Relaxed structures from a DFT study of In on Al's site at the intrinsic stacking fault on (111) in AlP (F-43m)

They can include metastable forms, forms that only their symmetry keeps from distorting, and reference structures, such as a clean host or a free molecule. Many lattices were held, and may come from another functional. Learned potentials proposed many of the starting structures, and made any amorphous part.

A periodic cell with the fault and a point defect at one site (95 Al, 1 In and 96 P atoms), relaxed in r2SCAN:
192
Lattice="11.6084 -6.7021 0 0 13.4042 0 0 0 25.2968" pbc="T T T"
P 5.804 -3.35 2.358
P 9.675 -3.351 2.359
P 3.871 0 2.359
P 7.74 0.001 2.36
P 1.935 3.352 2.359
P 5.806 3.353 2.358
P 9.674 3.351 2.359
P 0 6.701 2.358
P 3.87 6.702 2.36
P 7.74 6.702 2.359
P 1.936 10.053 2.359
P 0.002 0 2.509
Al 7.739 -4.467 3.148
Al 5.806 -1.116 3.15
Al 9.674 -1.117 3.15
Al 3.871 2.235 3.148
Al 7.74 2.234 3.15
Al 1.935 5.586 3.15
Al 5.805 5.586 3.15
Al 0.001 8.935 3.148
Al 1.954 -1.127 3.183
Al 0.001 2.255 3.183
Al 9.657 5.575 3.183
Al 3.871 8.936 3.15
P 7.739 -4.468 5.518
P 1.946 -1.123 5.547
P 5.805 -1.117 5.52
P 9.674 -1.115 5.52
P 0 2.247 5.546
P 3.869 2.235 5.518
P 7.737 2.234 5.521
P 1.934 5.587 5.52
P 5.803 5.584 5.52
P 9.663 5.579 5.547
P 0 8.937 5.518
P 3.871 8.936 5.52
Al 9.671 -5.584 6.315
Al 3.879 -2.239 6.322
Al 7.74 -2.234 6.308
Al 1.937 1.119 6.315
Al 5.803 1.116 6.308
Al 9.673 1.119 6.308
Al 0 4.479 6.322
Al 3.868 4.469 6.308
Al 7.729 4.463 6.323
Al 1.935 7.821 6.308
Al 5.805 7.818 6.308
Al 0 11.168 6.315
P 9.671 -5.584 8.682
P 3.873 -2.236 8.688
P 7.738 -2.233 8.677
P 11.607 -2.228 8.688
P 1.935 1.118 8.683
P 5.802 1.117 8.678
P 9.672 1.119 8.678
P 3.867 4.469 8.678
P 7.733 4.466 8.688
P 11.607 4.467 8.683
P 1.934 7.82 8.678
P 5.803 7.819 8.677
Al 11.607 -6.702 9.473
Al 5.807 -3.353 9.476
Al 9.672 -3.349 9.474
Al 3.869 0 9.475
Al 7.737 0.001 9.472
Al 11.607 0.005 9.477
Al 5.798 3.35 9.477
Al 1.933 3.353 9.475
Al 9.671 3.351 9.475
Al 3.868 6.703 9.472
Al 7.736 6.702 9.474
Al 1.934 10.053 9.475
P 11.607 -6.701 11.849
P 9.671 -3.35 11.849
P 3.868 0.001 11.849
P 7.737 0.001 11.848
P 1.933 3.352 11.85
P 9.672 3.352 11.85
P 3.867 6.703 11.848
P 7.737 6.703 11.849
P 1.933 10.054 11.849
P 5.804 -3.351 11.851
P 11.606 0.003 11.852
P 5.8 3.351 11.852
Al 9.672 -5.584 12.641
Al 3.868 -2.233 12.639
Al 7.738 -2.232 12.642
Al 11.606 -2.233 12.639
Al 1.933 1.118 12.641
Al 5.803 1.117 12.643
Al 9.671 1.118 12.643
Al 3.866 4.47 12.643
Al 7.737 4.469 12.639
Al 11.607 4.469 12.641
Al 1.934 7.82 12.643
Al 5.802 7.819 12.642
P 9.673 -5.584 15.016
P 3.867 -2.232 15.013
P 7.738 -2.232 15.017
P 1.933 1.118 15.017
P 5.804 1.118 15.018
P 9.672 1.118 15.018
P -0.001 4.467 15.014
P 3.868 4.47 15.018
P 7.74 4.47 15.014
P 1.934 7.82 15.018
P 5.803 7.82 15.017
P -0.001 11.172 15.017
Al 9.673 -3.35 15.802
Al 5.801 -3.348 15.798
Al -0.001 0.001 15.804
Al 3.868 0.001 15.802
Al 7.738 0.001 15.806
Al 1.933 3.352 15.802
Al 5.806 3.354 15.799
Al 9.673 3.353 15.803
Al -0.001 6.7 15.799
Al 3.869 6.703 15.806
Al 7.738 6.703 15.802
Al 1.934 10.055 15.802
P 9.674 -3.351 18.17
P 5.798 -3.346 18.165
P 0.001 0.001 18.173
P 3.869 0.002 18.171
P 7.739 0.001 18.175
P 1.936 3.351 18.171
P 5.811 3.356 18.166
P 9.675 3.352 18.171
P 0 6.695 18.166
P 3.87 6.703 18.175
P 7.74 6.704 18.171
P 1.934 10.054 18.171
Al 7.732 -4.463 18.948
Al 3.878 2.24 18.949
Al 0.001 8.928 18.949
Al 1.936 -1.116 18.962
Al 5.803 -1.114 18.961
Al 9.673 -1.119 18.961
Al 0 2.235 18.961
Al 7.742 2.236 18.961
Al 1.935 5.584 18.961
Al 5.807 5.588 18.961
Al 9.674 5.586 18.961
Al 3.868 8.938 18.961
P 7.724 -4.458 21.312
P 1.936 -1.116 21.333
P 5.803 -1.113 21.331
P 9.674 -1.121 21.331
P 0.002 2.233 21.332
P 3.887 2.244 21.312
P 7.745 2.237 21.331
P 1.937 5.581 21.331
P 5.809 5.589 21.331
P 9.677 5.586 21.332
P 0.001 8.918 21.313
P 3.866 8.938 21.331
Al 9.655 -5.573 22.093
Al 3.87 -2.232 22.123
Al 7.736 -2.231 22.119
Al 1.956 1.129 22.095
Al 5.81 1.121 22.119
Al 9.675 1.113 22.119
Al 0.001 4.467 22.122
Al 3.875 4.471 22.119
Al 7.742 4.47 22.123
Al 1.936 7.814 22.119
Al 5.801 7.823 22.119
Al 0.002 11.148 22.095
P 9.557 -5.516 24.445
P 2.052 1.184 24.447
P 0.002 11.036 24.447
P 3.867 -2.231 24.494
P 7.723 -2.22 24.49
P 5.826 1.126 24.491
P 9.672 1.096 24.491
P 0.001 4.463 24.494
P 3.888 4.483 24.491
P 7.745 4.471 24.494
P 1.939 7.797 24.491
P 5.785 7.828 24.491
Al 5.8 -3.347 25.284
Al 9.655 -3.322 25.284
In -0.001 0.001 25.288
Al 3.905 0.004 25.283
Al 7.741 0.001 25.285
Al 9.66 3.32 25.284
Al 1.956 3.38 25.283
Al 5.811 3.356 25.284
Al 0.001 6.696 25.284
Al 3.871 6.703 25.286
Al 7.706 6.705 25.284
Al 1.951 10.022 25.284
